Relaxed structures from a DFT study of the C vacancy at the Si core of the basal 30° Shockley partial in SiC (P63mc)

They can include metastable forms and reference structures, such as a clean host or a free molecule. Learned potentials proposed many of the starting structures, and made any amorphous part.

The defect in the dipole's cell (C447Si448), relaxed in r2SCAN:
895
Lattice="19.1785 -20.1684 -0.681 18.2296 20.1684 0.7312 0 0 12.3107" pbc="T T T"
Si 11.87 0.265 0.047
Si 17.15 0.311 0.034
Si 20.827 -2.197 0.133
C 15.399 -0.33 0.089
C 17.259 -17.957 0.193
Si 20.83 -17.332 0.193
C 20.884 -15.442 0.249
C 20.902 -5.351 0.238
Si 19.11 -4.728 0.228
C 19.06 -2.832 0.159
C 24.462 -2.788 0.174
Si 15.495 -2.219 0.195
Si 26.254 -2.123 0.183
Si 27.683 0.602 0.184
C 15.546 -15.436 0.297
Si 19.11 -14.81 0.264
C 19.139 -12.914 0.295
C 24.501 -12.926 0.31
Si 15.582 -12.29 0.334
Si 20.924 -12.289 0.292
C 15.592 -10.405 0.332
C 20.933 -10.398 0.301
Si 17.369 -9.773 0.305
Si 22.715 -9.761 0.318
C 17.363 -7.88 0.285
C 22.708 -7.859 0.309
Si 15.584 -7.261 0.302
Si 20.921 -7.243 0.28
C 15.564 -5.376 0.273
C 26.294 -5.283 0.336
Si 13.784 -4.756 0.314
Si 24.486 -4.686 0.265
C 13.745 -2.863 0.277
Si 10.25 -2.317 0.338
C 13.802 -12.906 0.378
C 10.257 -10.388 0.437
C 26.289 -10.401 0.375
Si 12.037 -9.774 0.385
Si 28.072 -9.765 0.439
C 12.034 -7.892 0.362
Si 10.254 -7.285 0.423
Si 26.291 -7.202 0.375
C 10.25 -5.412 0.424
C 28.07 -7.851 0.458
Si 8.479 -4.784 0.497
Si 29.877 -4.653 0.493
C 8.487 -2.905 0.535
C 29.907 -2.705 0.524
C 31.656 -5.329 0.573
Si 4.996 -2.221 0.647
Si 8.666 0.248 0.59
C 3.218 -2.844 0.66
Si 31.72 -2.16 0.651
C 5.07 -0.326 0.745
C 31.75 -0.261 0.794
Si 3.32 0.313 0.772
Si 35.402 0.322 0.827
C 3.421 2.203 0.87
Si 7.048 2.788 0.935
Si 29.979 0.451 1.012
C 8.846 2.115 0.986
Si 33.728 2.844 0.969
C 7.089 4.685 0.992
Si 5.302 5.339 0.961
Si 7.112 7.862 1.034
C 30.187 2.31 1.103
Si 10.698 5.296 1.118
Si 32.011 5.371 1.089
C 10.69 7.212 1.117
Si 28.466 3.02 1.204
C 28.481 4.86 1.197
C 26.704 7.309 1.246
Si 12.473 7.853 1.2
Si 28.486 7.909 1.187
C 12.464 9.754 1.206
Si 24.926 10.402 1.234
C 24.929 12.283 1.227
Si 12.464 12.935 1.231
C 25.003 2.258 1.344
C 12.498 4.683 1.256
C 23.183 4.756 1.335
Si 16.079 5.349 1.327
Si 26.701 5.436 1.262
C 16.054 7.245 1.281
C 21.384 7.266 1.314
Si 17.829 7.876 1.304
Si 23.153 7.9 1.292
C 17.818 9.766 1.29
C 23.149 9.779 1.27
Si 14.246 10.393 1.253
Si 19.597 10.4 1.292
C 14.247 12.298 1.27
C 19.603 12.293 1.297
Si 17.827 12.916 1.302
Si 23.158 12.91 1.271
C 17.85 14.806 1.33
C 23.173 14.793 1.299
Si 16.078 15.44 1.324
Si 21.409 15.432 1.332
C 14.342 2.189 1.423
C 19.71 2.216 1.435
Si 12.525 2.785 1.353
Si 17.921 2.836 1.431
Si 23.227 2.866 1.388
C 17.867 4.726 1.361
Si 21.405 5.374 1.35
C 16.126 17.335 1.384
Si 17.915 17.964 1.406
C 23.365 -0.293 1.532
Si 19.814 0.32 1.539
Si 25.108 0.36 1.46
C 17.988 19.86 1.488
C 18.065 -0.321 1.577
Si 14.455 0.298 1.601
C 19.924 -17.959 1.717
Si 18.159 -17.329 1.739
C 16.398 -2.846 1.733
C 21.742 -2.819 1.691
Si 18.156 -2.21 1.686
Si 23.518 -2.177 1.682
C 12.665 -0.352 1.695
C 18.21 -15.44 1.798
Si 16.441 -14.806 1.835
Si 21.79 -14.815 1.797
C 21.818 -12.916 1.828
Si 18.25 -12.291 1.839
Si 23.606 -12.293 1.847
C 18.26 -10.402 1.842
Si 20.039 -9.768 1.837
C 20.032 -7.871 1.821
Si 18.25 -7.253 1.816
C 18.229 -5.364 1.779
C 23.589 -5.33 1.807
Si 16.444 -4.739 1.794
Si 21.789 -4.715 1.769
C 27.206 -2.706 1.807
Si 12.83 -2.234 1.809
C 16.468 -12.914 1.865
Si 12.924 -12.272 1.93
C 12.929 -10.396 1.916
C 23.611 -10.395 1.863
Si 14.704 -9.771 1.874
Si 25.395 -9.756 1.903
C 14.696 -7.88 1.851
C 25.391 -7.842 1.904
Si 12.915 -7.266 1.888
Si 23.601 -7.227 1.85
C 12.896 -5.379 1.87
Si 11.115 -4.758 1.946
Si 27.193 -4.64 1.888
Si 9.364 -9.771 1.985
C 9.363 -7.896 1.968
Si 7.59 -7.274 2.026
Si 28.968 -7.21 2.009
C 7.598 -5.399 2.046
C 28.978 -5.294 2.014
C 11.068 -2.831 1.952
Si 5.838 -4.749 2.104
Si 32.572 -4.707 2.133
Si 7.665 -2.258 2.116
Si 29.035 -2.12 2.116
C 5.875 -2.855 2.16
C 32.612 -2.805 2.191
Si 2.344 -2.208 2.208
Si 34.415 -2.196 2.243
C 7.824 -0.366 2.193
C 2.412 -0.313 2.287
C 34.478 -0.299 2.342
Si 0.657 0.319 2.308
Si 6.023 0.288 2.274
Si 32.708 0.347 2.383
C 6.123 2.175 2.441
Si 4.34 2.82 2.426
Si 27.597 0.59 2.49
C 32.831 2.23 2.508
C 4.392 4.713 2.485
C 29.228 -0.27 2.561
Si 9.78 2.727 2.617
Si 31.089 2.892 2.618
C 9.791 4.645 2.621
C 31.123 4.772 2.649
Si 8 5.31 2.555
C 8.008 7.222 2.578
Si 9.793 7.85 2.645
Si 29.368 5.439 2.726
C 29.375 7.31 2.723
C 9.788 9.757 2.667
Si 11.569 10.396 2.734
C 27.608 2.413 2.771
C 25.821 4.807 2.82
Si 13.396 5.329 2.796
C 13.376 7.231 2.754
C 24.04 7.289 2.83
Si 15.155 7.867 2.806
Si 20.494 7.886 2.849
Si 25.815 7.911 2.79
C 15.143 9.761 2.799
C 20.486 9.772 2.83
C 25.814 9.783 2.768
Si 16.925 10.396 2.824
Si 22.262 10.405 2.813
C 11.568 12.306 2.755
C 16.929 12.294 2.835
C 22.267 12.293 2.812
Si 15.149 12.92 2.819
Si 20.495 12.916 2.837
C 15.17 14.814 2.845
C 11.607 2.135 2.895
C 22.358 2.231 2.944
Si 25.841 2.938 2.859
C 15.192 4.713 2.867
C 20.528 4.737 2.901
Si 18.747 5.361 2.893
Si 24.049 5.405 2.859
C 18.722 7.255 2.85
C 20.515 14.803 2.865
Si 18.747 15.437 2.878
C 18.791 17.331 2.934
C 26.026 -0.245 3.039
C 17.041 2.205 2.979
Si 15.242 2.823 2.951
Si 20.579 2.848 2.961
C 15.407 -0.335 3.133
C 20.707 -0.311 3.096
Si 17.154 0.31 3.091
Si 22.455 0.336 3.053
C 19.056 -2.834 3.238
Si 20.822 -2.199 3.211
C 17.261 -17.957 3.269
Si 20.831 -17.333 3.268
C 20.884 -15.442 3.326
Si 19.109 -14.81 3.341
C 15.565 -5.376 3.348
C 20.9 -5.353 3.316
Si 19.108 -4.729 3.307
Si 24.481 -4.688 3.346
C 13.746 -2.867 3.334
C 24.449 -2.786 3.258
Si 15.495 -2.223 3.26
Si 26.232 -2.115 3.281
Si 11.793 0.255 3.295
C 15.549 -15.434 3.377
C 19.139 -12.914 3.373
C 24.499 -12.923 3.388
Si 15.585 -12.287 3.413
Si 20.924 -12.29 3.369
C 15.594 -10.403 3.407
C 20.932 -10.398 3.378
Si 17.37 -9.772 3.382
Si 22.714 -9.763 3.395
C 12.035 -7.892 3.44
C 17.364 -7.879 3.361
C 22.708 -7.861 3.386
Si 15.585 -7.261 3.379
Si 20.92 -7.244 3.357
C 26.285 -5.296 3.417
Si 13.785 -4.758 3.387
C 13.806 -12.898 3.462
C 10.256 -10.384 3.518
C 26.289 -10.401 3.452
Si 12.038 -9.774 3.463
Si 28.072 -9.765 3.513
C 28.069 -7.85 3.531
Si 10.254 -7.286 3.492
Si 26.287 -7.208 3.453
C 10.249 -5.415 3.495
Si 8.477 -4.789 3.586
Si 29.893 -4.692 3.594
C 8.474 -2.916 3.645
Si 10.23 -2.316 3.598
C 31.671 -5.345 3.65
C 3.219 -2.843 3.73
C 29.931 -2.796 3.651
Si 4.998 -2.22 3.715
Si 31.74 -2.18 3.75
C 5.079 -0.326 3.788
Si 3.324 0.312 3.828
Si 8.593 0.263 3.839
C 31.848 -0.286 3.929
Si 35.403 0.323 3.9
C 3.423 2.202 3.944
Si 7.034 2.803 4.019
Si 33.733 2.847 4.05
Si 5.298 5.343 4.04
Si 30.097 0.366 4.054
C 8.811 2.139 4.083
C 7.081 4.695 4.071
Si 7.111 7.861 4.111
C 10.218 -0.506 4.159
C 30.2 2.255 4.153
Si 10.7 5.296 4.192
Si 32.018 5.384 4.176
C 10.691 7.211 4.192
Si 28.474 2.955 4.279
C 12.504 4.688 4.327
C 28.486 4.824 4.277
Si 26.71 5.427 4.341
C 26.708 7.304 4.324
Si 12.473 7.852 4.276
Si 28.486 7.914 4.269
C 12.465 9.754 4.282
C 23.149 9.78 4.349
Si 14.248 10.391 4.331
Si 24.926 10.404 4.313
C 14.252 12.292 4.348
C 24.929 12.285 4.304
Si 12.472 12.927 4.308
Si 23.159 12.911 4.347
C 24.991 2.267 4.417
Si 12.538 2.795 4.424
C 17.866 4.725 4.439
C 23.18 4.758 4.413
Si 16.077 5.348 4.405
Si 21.403 5.375 4.428
C 16.053 7.245 4.358
C 21.383 7.267 4.391
Si 17.828 7.876 4.381
Si 23.152 7.901 4.37
C 17.818 9.766 4.366
Si 19.596 10.4 4.37
C 19.603 12.294 4.375
Si 17.826 12.916 4.379
C 17.85 14.806 4.406
C 23.174 14.794 4.372
Si 16.077 15.441 4.399
Si 21.409 15.433 4.407
Si 25.094 0.372 4.531
C 14.359 2.19 4.495
C 19.706 2.215 4.514
Si 17.918 2.835 4.509
Si 23.22 2.87 4.464
C 16.125 17.337 4.454
Si 17.916 17.964 4.48
C 23.354 -0.289 4.603
Si 19.802 0.319 4.619
C 17.987 19.86 4.561
C 18.046 -0.321 4.658
Si 14.54 0.297 4.664
C 19.928 -17.961 4.795
Si 18.161 -17.332 4.818
Si 21.786 -4.717 4.847
C 16.387 -2.843 4.812
C 21.735 -2.821 4.769
Si 18.148 -2.21 4.765
Si 23.505 -2.174 4.76
C 12.85 -0.367 4.752
C 18.211 -15.442 4.877
Si 16.442 -14.809 4.916
Si 21.786 -14.812 4.875
C 16.468 -12.915 4.944
C 21.816 -12.914 4.906
Si 18.25 -12.291 4.918
Si 23.605 -12.294 4.925
C 18.259 -10.403 4.92
C 23.61 -10.396 4.941
Si 20.039 -9.768 4.915
C 14.707 -7.894 4.929
C 20.031 -7.872 4.899
Si 18.248 -7.253 4.895
Si 23.599 -7.23 4.928
C 12.929 -5.419 4.948
C 18.225 -5.364 4.858
C 23.584 -5.335 4.884
Si 16.439 -4.738 4.872
C 27.196 -2.731 4.883
Si 12.876 -2.261 4.883
Si 12.924 -12.275 5.012
C 12.929 -10.397 4.997
Si 14.708 -9.778 4.952
Si 25.394 -9.76 4.981
C 9.365 -7.889 5.047
C 25.389 -7.848 4.982
Si 12.932 -7.286 4.967
Si 11.155 -4.837 5.021
Si 27.189 -4.659 4.964
C 11.169 -3.008 5.021
Si 9.366 -9.768 5.064
Si 7.588 -7.276 5.106
Si 28.965 -7.228 5.089
C 7.59 -5.403 5.127
C 28.973 -5.325 5.097
Si 5.828 -4.755 5.182
Si 32.584 -4.726 5.212
C 5.842 -2.868 5.24
Si 7.601 -2.25 5.198
Si 29.021 -2.147 5.189
C 32.637 -2.83 5.272
Si 2.352 -2.208 5.285
Si 34.433 -2.203 5.324
C 7.613 -0.357 5.293
C 2.432 -0.313 5.362
C 34.524 -0.308 5.43
Si 0.667 0.317 5.383
Si 5.926 0.303 5.365
C 29.155 -0.266 5.537
Si 32.773 0.329 5.464
C 6.098 2.189 5.521
Si 4.33 2.832 5.506
C 32.845 2.218 5.586
C 4.386 4.721 5.563
Si 8.002 5.31 5.631
Si 9.799 2.74 5.684
Si 31.095 2.864 5.678
C 9.796 4.652 5.698
C 31.124 4.751 5.721
C 8.007 7.222 5.656
Si 9.793 7.848 5.722
C 9.787 9.754 5.743
C 27.588 2.38 5.813
Si 29.372 5.428 5.794
C 13.375 7.228 5.832
C 29.377 7.302 5.798
C 25.816 9.783 5.845
Si 11.57 10.391 5.811
C 11.57 12.298 5.832
C 10.244 -0.515 5.9
Si 25.834 2.934 5.924
C 15.191 4.712 5.948
C 25.82 4.803 5.896
Si 13.394 5.325 5.877
Si 24.05 5.404 5.936
C 18.722 7.255 5.928
C 24.041 7.288 5.907
Si 15.154 7.864 5.884
Si 20.494 7.885 5.927
Si 25.817 7.908 5.867
C 15.144 9.757 5.876
C 20.486 9.772 5.908
Si 16.926 10.393 5.902
Si 22.262 10.405 5.891
C 16.932 12.29 5.913
C 22.269 12.294 5.89
Si 15.154 12.914 5.896
Si 20.496 12.916 5.914
C 15.18 14.806 5.923
C 20.518 14.803 5.942
C 11.638 2.154 5.955
C 22.36 2.231 6.023
Si 15.238 2.822 6.032
Si 20.58 2.847 6.039
C 20.529 4.736 5.978
Si 18.747 5.361 5.97
Si 18.75 15.437 5.955
C 18.796 17.332 6.009
C 25.947 -0.284 6.064
Si 22.454 0.336 6.128
C 17.038 2.205 6.061
C 15.399 -0.331 6.245
C 20.707 -0.312 6.173
Si 11.87 0.265 6.202
Si 17.151 0.311 6.19
Si 27.588 0.558 6.155
Si 20.83 -17.334 6.349
C 19.055 -2.834 6.315
C 24.432 -2.801 6.335
Si 20.82 -2.2 6.289
Si 26.209 -2.141 6.343
C 17.265 -17.961 6.35
C 20.884 -15.443 6.405
Si 19.11 -14.811 6.42
Si 20.924 -12.29 6.447
C 17.363 -7.881 6.441
Si 20.92 -7.244 6.436
C 15.565 -5.376 6.429
C 20.9 -5.354 6.394
Si 19.108 -4.729 6.384
Si 24.474 -4.698 6.423
C 13.745 -2.863 6.433
Si 15.495 -2.219 6.35
C 15.548 -15.443 6.458
C 13.801 -12.917 6.543
C 19.139 -12.915 6.451
C 24.5 -12.927 6.466
Si 15.581 -12.295 6.494
C 15.591 -10.408 6.488
C 20.932 -10.399 6.457
C 26.287 -10.405 6.53
Si 12.037 -9.775 6.542
Si 17.368 -9.775 6.461
Si 22.714 -9.763 6.474
C 12.034 -7.893 6.518
C 22.708 -7.861 6.465
Si 15.584 -7.262 6.458
Si 26.285 -7.216 6.531
C 26.28 -5.306 6.494
Si 13.784 -4.756 6.47
Si 10.25 -2.317 6.493
C 10.257 -10.391 6.595
Si 28.07 -9.773 6.592
C 28.066 -7.864 6.609
Si 10.254 -7.285 6.579
C 10.25 -5.412 6.58
C 31.677 -5.361 6.726
Si 8.479 -4.784 6.652
Si 29.898 -4.715 6.662
C 8.486 -2.905 6.69
C 29.946 -2.822 6.701
Si 8.665 0.248 6.745
C 3.217 -2.844 6.814
Si 4.996 -2.221 6.802
Si 31.758 -2.205 6.816
C 5.069 -0.327 6.9
Si 3.319 0.312 6.927
C 31.88 -0.311 6.978
Si 35.421 0.318 6.983
C 3.421 2.202 7.025
Si 30.142 0.327 7.066
C 8.846 2.115 7.142
Si 7.048 2.787 7.09
Si 33.733 2.837 7.131
C 7.088 4.685 7.147
Si 5.301 5.338 7.117
C 30.197 2.223 7.212
Si 7.11 7.859 7.189
Si 28.48 2.966 7.332
C 28.49 4.823 7.345
Si 10.698 5.296 7.273
Si 32.009 5.354 7.259
C 10.69 7.211 7.272
Si 28.488 7.904 7.347
C 12.498 4.683 7.411
Si 26.711 5.421 7.415
C 16.054 7.244 7.435
C 26.709 7.298 7.4
Si 12.473 7.851 7.354
Si 23.154 7.898 7.448
C 12.465 9.751 7.36
C 17.819 9.764 7.444
C 23.149 9.778 7.426
Si 14.25 10.386 7.408
Si 19.597 10.399 7.447
Si 24.926 10.401 7.391
C 14.256 12.286 7.425
C 24.928 12.282 7.383
Si 12.475 12.915 7.386
Si 23.158 12.91 7.427
C 25 2.254 7.493
Si 12.525 2.785 7.508
Si 23.226 2.866 7.542
C 17.867 4.725 7.517
C 23.184 4.754 7.49
Si 16.079 5.348 7.483
Si 21.406 5.373 7.506
C 21.385 7.265 7.469
Si 17.829 7.875 7.459
C 19.605 12.292 7.452
Si 17.829 12.913 7.456
C 17.855 14.803 7.484
C 23.173 14.793 7.454
Si 16.085 15.434 7.477
Si 21.409 15.432 7.487
C 16.139 17.329 7.532
Si 25.077 0.354 7.608
C 14.343 2.189 7.579
C 19.71 2.215 7.593
Si 17.921 2.836 7.587
Si 17.924 17.962 7.558
C 18.002 19.857 7.641
C 18.065 -0.322 7.736
C 23.347 -0.297 7.692
Si 19.814 0.32 7.699
C 21.734 -2.823 7.849
Si 18.155 -2.21 7.844
Si 23.505 -2.182 7.842
Si 14.455 0.298 7.757
C 19.926 -17.961 7.875
Si 18.161 -17.332 7.898
C 18.228 -5.365 7.936
Si 16.444 -4.74 7.95
Si 21.785 -4.718 7.927
C 16.398 -2.846 7.89
C 27.205 -2.737 7.945
C 12.665 -0.352 7.85
C 18.212 -15.443 7.955
Si 16.443 -14.811 7.993
Si 21.79 -14.816 7.952
C 16.47 -12.918 8.021
C 21.817 -12.917 7.984
Si 18.25 -12.292 7.995
Si 23.605 -12.294 8.003
C 18.259 -10.404 7.998
C 23.61 -10.396 8.019
Si 14.701 -9.775 8.029
Si 20.039 -9.768 7.993
C 14.695 -7.883 8.006
C 20.032 -7.872 7.978
Si 12.914 -7.267 8.044
Si 18.249 -7.254 7.972
Si 23.6 -7.23 8.008
C 12.896 -5.38 8.026
C 23.585 -5.335 7.966
Si 27.191 -4.666 8.035
Si 12.831 -2.234 7.964
Si 12.921 -12.282 8.087
C 12.927 -10.402 8.073
Si 9.364 -9.774 8.14
Si 25.394 -9.76 8.06
C 9.362 -7.898 8.123
C 25.39 -7.847 8.063
Si 11.115 -4.758 8.102
C 11.069 -2.831 8.107
Si 7.589 -7.275 8.181
Si 28.965 -7.238 8.163
C 7.598 -5.399 8.202
C 28.973 -5.342 8.166
Si 29.054 -2.203 8.228
Si 5.838 -4.749 8.259
Si 32.591 -4.741 8.287
C 5.874 -2.855 8.316
C 32.657 -2.849 8.339
Si 7.664 -2.258 8.271
C 7.824 -0.366 8.349
Si 2.345 -2.209 8.365
Si 34.443 -2.21 8.397
C 2.414 -0.314 8.445
Si 6.022 0.287 8.429
C 34.526 -0.316 8.506
Si 0.66 0.317 8.467
Si 32.767 0.309 8.54
Si 27.642 0.539 8.51
C 29.262 -0.346 8.563
C 6.122 2.175 8.596
Si 4.34 2.819 8.582
C 4.392 4.713 8.64
C 32.839 2.197 8.666
Si 8 5.309 8.71
C 8.007 7.221 8.734
Si 9.78 2.727 8.772
Si 31.071 2.79 8.776
C 9.791 4.645 8.777
C 31.111 4.704 8.811
Si 9.792 7.848 8.8
C 9.787 9.753 8.823
C 27.625 2.354 8.894
Si 29.366 5.401 8.88
C 13.376 7.229 8.91
C 29.376 7.284 8.878
Si 25.819 7.902 8.945
C 25.815 9.777 8.923
Si 11.57 10.387 8.889
C 11.572 12.292 8.91
Si 25.859 2.915 9.003
C 15.193 4.712 9.022
C 25.831 4.788 8.971
Si 13.396 5.328 8.952
Si 18.748 5.36 9.049
Si 24.057 5.396 9.013
C 18.722 7.254 9.006
C 24.044 7.282 8.985
Si 15.155 7.863 8.962
Si 20.494 7.884 9.005
C 15.146 9.755 8.954
C 20.486 9.77 8.986
Si 16.927 10.391 8.98
Si 22.262 10.403 8.969
C 16.936 12.287 8.99
C 22.268 12.291 8.968
Si 15.158 12.908 8.974
Si 20.496 12.915 8.992
C 15.186 14.798 9
C 20.516 14.802 9.02
Si 18.749 15.435 9.034
C 26.063 -0.25 9.15
C 11.607 2.135 9.05
C 17.041 2.205 9.135
C 22.365 2.23 9.102
Si 15.242 2.823 9.107
Si 20.583 2.847 9.118
C 20.53 4.735 9.056
C 18.793 17.329 9.091
Si 17.154 0.31 9.248
Si 22.465 0.336 9.218
C 15.408 -0.335 9.289
C 20.714 -0.311 9.259
C 17.262 -17.961 9.428
Si 20.832 -17.334 9.425
C 19.057 -2.833 9.396
C 24.456 -2.787 9.408
Si 15.495 -2.223 9.416
Si 20.823 -2.199 9.371
Si 26.245 -2.117 9.414
C 15.548 -15.442 9.531
C 20.885 -15.443 9.482
Si 19.111 -14.811 9.497
C 19.14 -12.915 9.528
C 24.499 -12.924 9.543
Si 20.924 -12.29 9.525
C 20.932 -10.398 9.534
Si 17.368 -9.774 9.538
C 17.363 -7.881 9.517
C 22.708 -7.861 9.544
Si 15.584 -7.262 9.535
Si 20.92 -7.244 9.515
C 15.565 -5.377 9.504
C 20.9 -5.353 9.474
Si 13.785 -4.758 9.542
Si 19.109 -4.729 9.463
Si 24.484 -4.688 9.5
C 13.746 -2.867 9.49
Si 11.793 0.255 9.451
C 13.803 -12.915 9.613
Si 15.582 -12.294 9.567
C 15.591 -10.408 9.562
C 26.288 -10.404 9.609
Si 12.036 -9.776 9.616
Si 22.714 -9.763 9.552
C 12.034 -7.893 9.595
Si 10.253 -7.286 9.646
Si 26.289 -7.209 9.611
C 10.249 -5.415 9.65
C 26.289 -5.295 9.574
C 10.256 -10.391 9.671
Si 28.071 -9.77 9.672
C 28.069 -7.858 9.691
Si 8.477 -4.789 9.741
Si 29.907 -4.74 9.727
C 29.981 -2.884 9.731
C 31.687 -5.372 9.804
C 8.474 -2.916 9.801
Si 10.23 -2.316 9.754
C 3.218 -2.844 9.887
Si 4.998 -2.221 9.872
Si 31.781 -2.234 9.877
C 5.079 -0.326 9.944
Si 3.324 0.312 9.986
Si 8.593 0.263 9.994
C 31.887 -0.347 10.052
Si 35.409 0.316 10.066
C 3.424 2.202 10.101
Si 30.08 0.1 10.168
C 8.811 2.139 10.238
Si 7.034 2.803 10.175
Si 33.73 2.838 10.205
C 7.081 4.695 10.227
Si 5.298 5.343 10.195
C 10.218 -0.506 10.315
C 30.168 2.098 10.346
Si 10.7 5.296 10.348
Si 32.01 5.358 10.327
C 10.69 7.211 10.349
Si 7.11 7.86 10.267
Si 28.475 2.886 10.432
C 28.488 4.776 10.429
Si 12.473 7.85 10.432
Si 28.487 7.904 10.421
C 12.466 9.751 10.439
C 12.504 4.687 10.482
Si 26.715 5.406 10.494
C 16.053 7.244 10.514
C 21.385 7.265 10.546
C 26.711 7.289 10.479
Si 17.829 7.875 10.537
Si 23.154 7.898 10.524
C 17.819 9.764 10.523
C 23.15 9.778 10.503
Si 14.251 10.384 10.486
Si 19.597 10.398 10.525
Si 24.926 10.402 10.466
C 14.259 12.282 10.503
C 19.604 12.292 10.531
C 24.929 12.283 10.459
Si 12.48 12.91 10.464
Si 17.828 12.913 10.535
Si 23.159 12.91 10.502
C 23.174 14.794 10.527
C 25.015 2.262 10.57
Si 12.538 2.795 10.58
Si 23.235 2.864 10.618
C 17.866 4.724 10.595
C 23.186 4.753 10.567
Si 16.078 5.347 10.561
Si 21.408 5.372 10.582
C 17.853 14.803 10.564
Si 16.081 15.434 10.558
Si 21.409 15.432 10.563
C 16.131 17.33 10.618
Si 17.919 17.962 10.641
Si 25.163 0.372 10.678
C 14.359 2.191 10.651
C 19.709 2.215 10.67
Si 17.919 2.834 10.665
C 17.993 19.857 10.726
C 18.048 -0.32 10.815
C 23.4 -0.285 10.762
Si 14.539 0.297 10.819
Si 19.806 0.32 10.777
C 21.747 -2.816 10.925
Si 18.149 -2.209 10.921
Si 23.524 -2.171 10.916
C 12.849 -0.367 10.907
C 19.928 -17.961 10.951
Si 18.161 -17.331 10.974
C 18.212 -15.441 11.031
Si 21.787 -14.811 11.031
Si 18.247 -7.253 11.05
C 18.225 -5.364 11.014
C 23.59 -5.331 11.041
Si 16.439 -4.738 11.028
Si 21.791 -4.713 11.003
C 16.388 -2.842 10.968
C 27.236 -2.687 11.009
Si 12.876 -2.261 11.038
Si 16.442 -14.809 11.067
C 16.468 -12.915 11.097
C 21.816 -12.914 11.062
Si 18.25 -12.291 11.072
Si 23.605 -12.293 11.081
C 12.928 -10.399 11.149
C 18.259 -10.403 11.075
C 23.611 -10.395 11.097
Si 14.707 -9.779 11.106
Si 20.038 -9.768 11.07
Si 25.395 -9.757 11.138
C 14.706 -7.895 11.084
C 20.031 -7.872 11.055
C 25.392 -7.844 11.141
Si 12.931 -7.286 11.121
Si 23.601 -7.227 11.084
C 12.929 -5.419 11.103
Si 27.21 -4.638 11.108
Si 12.922 -12.277 11.16
Si 9.366 -9.769 11.217
C 9.365 -7.89 11.201
Si 28.967 -7.224 11.247
C 28.98 -5.319 11.247
Si 11.155 -4.837 11.176
C 11.169 -3.008 11.176
Si 29.115 -2.073 11.172
Si 7.588 -7.276 11.26
C 7.59 -5.404 11.282
Si 5.828 -4.755 11.337
Si 32.582 -4.727 11.372
C 5.842 -2.869 11.395
C 32.631 -2.834 11.438
Si 7.601 -2.25 11.353
Si 2.351 -2.208 11.443
C 7.613 -0.357 11.449
Si 34.425 -2.204 11.482
C 2.431 -0.313 11.521
Si 0.666 0.317 11.544
Si 5.926 0.303 11.521
C 34.498 -0.308 11.592
Si 32.734 0.327 11.61
C 6.098 2.189 11.677
C 32.833 2.214 11.738
Si 4.33 2.832 11.662
C 4.386 4.721 11.718
Si 9.799 2.74 11.84
Si 31.074 2.833 11.835
Si 8.002 5.31 11.787
C 8.008 7.222 11.812
C 9.796 4.652 11.854
C 31.116 4.733 11.868
Si 29.367 5.418 11.942
C 29.375 7.295 11.948
Si 9.793 7.848 11.878
C 9.788 9.755 11.902
C 27.597 2.384 12
Si 13.394 5.325 12.033
C 13.375 7.228 11.989
Si 15.154 7.864 12.041
Si 25.817 7.907 12.02
C 15.144 9.758 12.035
C 25.816 9.781 11.998
Si 11.57 10.392 11.968
Si 22.263 10.404 12.046
C 11.57 12.3 11.989
C 22.269 12.293 12.045
C 10.244 -0.515 12.054
C 11.638 2.154 12.11
Si 25.841 2.929 12.089
C 15.191 4.712 12.103
C 20.531 4.736 12.133
C 25.822 4.8 12.054
Si 18.748 5.36 12.126
Si 24.052 5.402 12.091
C 18.723 7.255 12.083
C 24.042 7.286 12.063
Si 20.495 7.885 12.082
C 20.487 9.771 12.064
Si 16.926 10.393 12.058
C 16.932 12.29 12.069
Si 15.153 12.913 12.052
Si 20.496 12.916 12.07
C 15.178 14.804 12.08
C 20.517 14.803 12.098
Si 18.749 15.436 12.112
C 26.036 -0.273 12.23
C 17.038 2.206 12.216
C 22.368 2.231 12.176
Si 15.238 2.822 12.187
Si 20.585 2.847 12.193
C 18.795 17.331 12.17
C 20.721 -0.31 12.326
Si 22.476 0.336 12.281
